Relaxed crystal structures

NaAlS2 (I-4m2), relaxed in r2SCAN:
{"group": "I-4m2", "cell": {"a": 3.573, "c": 12.716}, "sites": [["Na", "2a", 0, 0, 0], ["Al", "2c", 0, 0.5, 0.25], ["S", "4e", 0, 0, 0.3596]]}

LiTlS2 (I4/mcm), relaxed in r2SCAN:
{"group": "I4/mcm", "cell": {"a": 7.224, "c": 6.682}, "sites": [["Li", "4a", 0, 0, 0.25], ["Tl", "4b", 0, 0.5, 0.25], ["S", "8h", 0.1903, 0.6903, 0]]}

NaSnS2 (I-42m), relaxed in r2SCAN:
{"group": "I-42m", "cell": {"a": 7.15, "c": 7.158}, "sites": [["Na", "4c", 0, 0.5, 0], ["Sn", "2a", 0, 0, 0], ["Sn", "2b", 0, 0, 0.5], ["S", "8i", 0.1936, 0.1936, 0.1956]]}
